Relaxed crystal structures

Gd3ScO (Pm-3m), relaxed in r2SCAN:
{"group": "Pm-3m", "cell": {"a": 4.921}, "sites": [["Gd", "3c", 0, 0.5, 0.5], ["Sc", "1a", 0, 0, 0], ["O", "1b", 0.5, 0.5, 0.5]]}

Ta3WO (P4/mmm), relaxed in r2SCAN:
{"group": "P4/mmm", "cell": {"a": 3.211, "c": 7.248}, "sites": [["Ta", "1a", 0, 0, 0], ["Ta", "2h", 0.5, 0.5, 0.2855], ["W", "1b", 0, 0, 0.5], ["O", "1c", 0.5, 0.5, 0]]}

WRe3O (P-3m1), relaxed in r2SCAN:
{"group": "P-3m1", "cell": {"a": 2.784, "c": 20.937}, "sites": [["Re", "2d", "1/3", "2/3", 0.0513], ["Re", "2d", "2/3", "1/3", 0.1613], ["Re", "2d", "1/3", "2/3", 0.2629], ["W", "2d", "2/3", "1/3", 0.3761], ["O", "2d", "1/3", "2/3", 0.4348]]}

Re3OsO (P-3m1), relaxed in r2SCAN:
{"group": "P-3m1", "cell": {"a": 2.772, "c": 20.514}, "sites": [["Os", "2d", "1/3", "2/3", 0.0534], ["Re", "2d", "2/3", "1/3", 0.1578], ["Re", "2d", "1/3", "2/3", 0.2674], ["Re", "2d", "2/3", "1/3", 0.3728], ["O", "2d", "1/3", "2/3", 0.4325]]}

Re4O (P-3m1), relaxed in r2SCAN:
{"group": "P-3m1", "cell": {"a": 2.772, "c": 20.736}, "sites": [["Re", "2d", "1/3", "2/3", 0.0533], ["Re", "2d", "2/3", "1/3", 0.1616], ["Re", "2d", "1/3", "2/3", 0.2687], ["Re", "2d", "2/3", "1/3", 0.3739], ["O", "2d", "1/3", "2/3", 0.4329]]}

Re3CO (P-3m1), relaxed in r2SCAN:
{"group": "P-3m1", "cell": {"a": 2.835, "c": 17.099}, "sites": [["Re", "2d", "1/3", "2/3", 0.0634], ["C", "2d", "2/3", "1/3", 0.1427], ["Re", "2d", "1/3", "2/3", 0.2276], ["Re", "2d", "2/3", "1/3", 0.35], ["O", "2d", "1/3", "2/3", 0.4201]]}

Re3ON (P-3m1), relaxed in r2SCAN:
{"group": "P-3m1", "cell": {"a": 2.837, "c": 16.996}, "sites": [["Re", "2d", "1/3", "2/3", 0.0613], ["N", "2d", "2/3", "1/3", 0.1431], ["Re", "2d", "1/3", "2/3", 0.228], ["Re", "2d", "2/3", "1/3", 0.3492], ["O", "2d", "1/3", "2/3", 0.42]]}

Re3CoO (P-3m1), relaxed in r2SCAN:
{"group": "P-3m1", "cell": {"a": 2.768, "c": 19.886}, "sites": [["Re", "2d", "1/3", "2/3", 0.0536], ["Co", "2d", "2/3", "1/3", 0.1575], ["Re", "2d", "1/3", "2/3", 0.2614], ["Re", "2d", "2/3", "1/3", 0.3692], ["O", "2d", "1/3", "2/3", 0.4307]]}

Tc3CO (P-3m1), relaxed in r2SCAN:
{"group": "P-3m1", "cell": {"a": 2.817, "c": 16.953}, "sites": [["Tc", "2d", "1/3", "2/3", 0.0639], ["C", "2d", "2/3", "1/3", 0.1425], ["Tc", "2d", "1/3", "2/3", 0.2273], ["Tc", "2d", "2/3", "1/3", 0.3505], ["O", "2d", "1/3", "2/3", 0.4197]]}

Re3ON (P63mc), relaxed in r2SCAN:
{"group": "P6_3mc", "cell": {"a": 2.821, "c": 18.94}, "sites": [["O", "2b", "2/3", "1/3", 0.05], ["Re", "2b", "1/3", "2/3", 0.1133], ["Re", "2b", "2/3", "1/3", 0.2256], ["Re", "2b", "1/3", "2/3", 0.3444], ["N", "2b", "2/3", "1/3", 0.4028]]}

Re3ON (R-3m), relaxed in r2SCAN:
{"group": "R-3m", "cell": {"a": 2.839, "c": 50.969}, "sites": [["Re", "6c", 0, 0, 0.3534], ["N", "6c", 0, 0, 0.7145], ["Re", "6c", 0, 0, 0.0764], ["Re", "6c", 0, 0, 0.7831], ["O", "6c", 0, 0, 0.14]]}

Re3ON (P-3m1), relaxed in r2SCAN:
{"group": "P-3m1", "cell": {"a": 2.839, "c": 33.958}, "sites": [["Re", "2d", "1/3", "2/3", 0.0306], ["N", "2d", "2/3", "1/3", 0.0719], ["Re", "2d", "1/3", "2/3", 0.1139], ["Re", "2d", "2/3", "1/3", 0.1751], ["N", "2d", "1/3", "2/3", 0.2157], ["Re", "2d", "2/3", "1/3", 0.2585], ["Re", "2d", "1/3", "2/3", 0.3191], ["O", "2d", "2/3", "1/3", 0.3545], ["O", "2d", "1/3", "2/3", 0.4344], ["Re", "2d", "2/3", "1/3", 0.4697]]}
